Relaxed surfaces of DyScPtCu (Pmc21)

Miller indices refer to the conventional cell with roughly a = 4.4 Å, b = 5.5 Å, c = 6.7 Å. A slab's termination, or an adsorbate's site, needn't be the most stable one. Unless it was free, the lattice is the bulk crystal's, which may come from another functional.

A (111) slab (6 Cu, 6 Dy, 6 Pt and 6 Sc atoms), relaxed in RPBE with the first 14 atoms held:
24
Lattice="7.0468 0 0 2.7461 7.7051 0 0 0 23.9058" pbc="T T F"
Cu 5.165 6.917 6.564
Pt 2.524 5.962 6.979
Sc 8.214 3.645 7.742
Pt 5.981 1.847 8.027
Dy 4.729 4.44 8.027
Sc 7.367 6.965 8.4
Cu 3.376 1.873 8.556
Dy 1.038 0.138 8.845
Cu 2.433 5.367 9.496
Pt 6.905 4.576 9.949
Sc 5.515 2.099 10.62
Pt 3.25 0.281 10.837
Dy 2.047 2.918 11.077
Sc 4.64 5.498 11.531
Cu 0.677 0.455 11.765
Dy 8.131 6.392 11.859
Cu 6.742 3.853 12.628
Pt 4.177 3.029 13.164
Sc 2.878 0.527 13.548
Pt 3.315 6.48 13.861
Dy 6.374 1.408 14.165
Sc 1.94 4.042 14.322
Cu 7.747 6.566 14.672
Dy 5.348 4.922 14.941

A (111) slab (6 Cu, 6 Dy, 6 Pt and 6 Sc atoms), relaxed in RPBE with the first 15 atoms held:
24
Lattice="7.0468 0 0 2.7461 7.7051 0 0 0 23.9058" pbc="T T F"
Dy 5.35 4.903 6.466
Cu 7.747 6.554 6.697
Sc 1.935 4.019 7.067
Dy 6.371 1.387 7.253
Pt 3.312 6.46 7.537
Sc 2.867 0.518 7.857
Pt 4.171 3.017 8.244
Cu 6.737 3.832 8.777
Dy 8.109 6.356 9.496
Cu 0.676 0.396 9.664
Sc 4.64 5.498 9.874
Dy 2.047 2.918 10.329
Pt 3.25 0.281 10.569
Sc 5.515 2.099 10.786
Pt 6.905 4.576 11.457
Cu 2.481 5.352 11.807
Dy 1.045 0.134 12.547
Cu 3.387 1.864 12.849
Sc 7.383 6.955 12.983
Pt 5.993 1.841 13.373
Dy 4.736 4.43 13.369
Sc 8.235 3.65 13.637
Pt 2.535 5.955 14.377
Cu 5.177 6.912 14.823

A (111) slab with CO added as an adsorbate (1 C, 6 Cu, 6 Dy, 1 O, 6 Pt and 6 Sc atoms), relaxed in RPBE with the first 14 atoms held:
26
Lattice="7.0468 0 0 2.7461 7.7051 0 0 0 23.9058" pbc="T T F"
Cu 5.165 6.917 6.564
Pt 2.524 5.962 6.979
Sc 8.214 3.645 7.742
Pt 5.981 1.847 8.027
Dy 4.729 4.44 8.027
Sc 7.367 6.965 8.4
Cu 3.376 1.873 8.556
Dy 1.038 0.138 8.845
Cu 2.433 5.367 9.496
Pt 6.905 4.576 9.949
Sc 5.515 2.099 10.62
Pt 3.25 0.281 10.837
Dy 2.047 2.918 11.077
Sc 4.64 5.498 11.531
Cu 0.669 0.477 11.766
Dy 8.126 6.391 11.883
Cu 6.729 3.825 12.596
Pt 4.188 2.99 13.045
Sc 2.853 0.524 13.539
Pt 3.297 6.523 13.832
Dy 6.379 1.465 14.363
Sc 1.957 4.007 14.379
Cu 7.768 6.585 14.7
Dy 5.461 4.85 14.983
C 7.381 3.4 15.474
O 6.253 2.995 16.085

A (111) slab with CO added as an adsorbate (1 C, 6 Cu, 6 Dy, 1 O, 6 Pt and 6 Sc atoms), relaxed in RPBE with the first 14 atoms held:
26
Lattice="7.0468 0 0 2.7461 7.7051 0 0 0 23.9058" pbc="T T F"
Cu 5.165 6.917 6.564
Pt 2.524 5.962 6.979
Sc 8.214 3.645 7.742
Pt 5.981 1.847 8.027
Dy 4.729 4.44 8.027
Sc 7.367 6.965 8.4
Cu 3.376 1.873 8.556
Dy 1.038 0.138 8.845
Cu 2.433 5.367 9.496
Pt 6.905 4.576 9.949
Sc 5.515 2.099 10.62
Pt 3.25 0.281 10.837
Dy 2.047 2.918 11.077
Sc 4.64 5.498 11.531
Cu 0.668 0.478 11.767
Dy 8.12 6.378 11.895
Cu 6.745 3.811 12.608
Pt 4.167 2.977 13.004
Sc 2.833 0.524 13.551
Pt 3.27 6.477 13.809
Dy 6.379 1.422 14.312
Sc 2.011 3.968 14.431
Cu 7.775 6.58 14.733
Dy 5.465 4.831 14.948
C 7.141 3.419 15.37
O 1.066 2.439 15.479

A (111) slab with H added as an adsorbate (6 Cu, 6 Dy, 1 H, 6 Pt and 6 Sc atoms), relaxed in RPBE with the first 14 atoms held:
25
Lattice="7.0468 0 0 2.7461 7.7051 0 0 0 23.9058" pbc="T T F"
Cu 5.165 6.917 6.564
Pt 2.524 5.962 6.979
Sc 8.214 3.645 7.742
Pt 5.981 1.847 8.027
Dy 4.729 4.44 8.027
Sc 7.367 6.965 8.4
Cu 3.376 1.873 8.556
Dy 1.038 0.138 8.845
Cu 2.433 5.367 9.496
Pt 6.905 4.576 9.949
Sc 5.515 2.099 10.62
Pt 3.25 0.281 10.837
Dy 2.047 2.918 11.077
Sc 4.64 5.498 11.531
Cu 0.676 0.428 11.763
Dy 8.101 6.38 11.878
Cu 6.746 3.824 12.614
Pt 4.208 3.016 13.112
Sc 2.778 0.608 13.628
Pt 3.242 6.37 13.82
Dy 6.437 1.387 14.172
Sc 1.914 3.829 14.347
Cu 7.74 6.523 14.688
H 1.504 1.847 14.917
Dy 5.326 4.912 14.89

A (111) slab with H added as an adsorbate (6 Cu, 6 Dy, 1 H, 6 Pt and 6 Sc atoms), relaxed in RPBE with the first 14 atoms held:
25
Lattice="7.0468 0 0 2.7461 7.7051 0 0 0 23.9058" pbc="T T F"
Cu 5.165 6.917 6.564
Pt 2.524 5.962 6.979
Sc 8.214 3.645 7.742
Pt 5.981 1.847 8.027
Dy 4.729 4.44 8.027
Sc 7.367 6.965 8.4
Cu 3.376 1.873 8.556
Dy 1.038 0.138 8.845
Cu 2.433 5.367 9.496
Pt 6.905 4.576 9.949
Sc 5.515 2.099 10.62
Pt 3.25 0.281 10.837
Dy 2.047 2.918 11.077
Sc 4.64 5.498 11.531
Cu 0.693 0.457 11.772
Dy 8.143 6.387 11.874
Cu 6.716 3.864 12.536
Pt 4.167 3.057 13.181
Sc 2.925 0.532 13.539
Pt 3.34 6.496 13.873
Dy 6.473 1.501 14.203
Sc 1.876 4.043 14.368
Cu 7.821 6.651 14.686
Dy 5.45 4.881 14.912
H 7.235 3.282 15.509

A (111) slab with H added as an adsorbate (6 Cu, 6 Dy, 1 H, 6 Pt and 6 Sc atoms), relaxed in RPBE with the first 14 atoms held:
25
Lattice="7.0468 0 0 2.7461 7.7051 0 0 0 23.9058" pbc="T T F"
Cu 5.165 6.917 6.564
Pt 2.524 5.962 6.979
Sc 8.214 3.645 7.742
Pt 5.981 1.847 8.027
Dy 4.729 4.44 8.027
Sc 7.367 6.965 8.4
Cu 3.376 1.873 8.556
Dy 1.038 0.138 8.845
Cu 2.433 5.367 9.496
Pt 6.905 4.576 9.949
Sc 5.515 2.099 10.62
Pt 3.25 0.281 10.837
Dy 2.047 2.918 11.077
Sc 4.64 5.498 11.531
Cu 0.666 0.45 11.742
Dy 8.12 6.385 11.877
Cu 6.727 3.833 12.611
Pt 4.148 3.029 13.173
Sc 2.861 0.524 13.536
Pt 3.325 6.455 13.835
Dy 6.316 1.351 14.11
Sc 1.882 4.077 14.394
Cu 7.745 6.515 14.792
Dy 5.397 4.899 14.925
H 7.588 5.042 15.761

A (111) slab with H added as an adsorbate (6 Cu, 6 Dy, 1 H, 6 Pt and 6 Sc atoms), relaxed in RPBE with the first 14 atoms held:
25
Lattice="7.0468 0 0 2.7461 7.7051 0 0 0 23.9058" pbc="T T F"
Cu 5.165 6.917 6.564
Pt 2.524 5.962 6.979
Sc 8.214 3.645 7.742
Pt 5.981 1.847 8.027
Dy 4.729 4.44 8.027
Sc 7.367 6.965 8.4
Cu 3.376 1.873 8.556
Dy 1.038 0.138 8.845
Cu 2.433 5.367 9.496
Pt 6.905 4.576 9.949
Sc 5.515 2.099 10.62
Pt 3.25 0.281 10.837
Dy 2.047 2.918 11.077
Sc 4.64 5.498 11.531
Cu 0.685 0.466 11.775
Dy 8.14 6.4 11.865
Cu 6.746 3.857 12.627
Pt 4.236 3.058 13.214
Sc 2.894 0.542 13.55
Pt 3.353 6.484 13.865
Dy 6.426 1.39 14.185
Sc 1.944 4.054 14.33
H 3.57 2.483 14.749
Cu 7.794 6.584 14.673
Dy 5.42 4.989 14.959
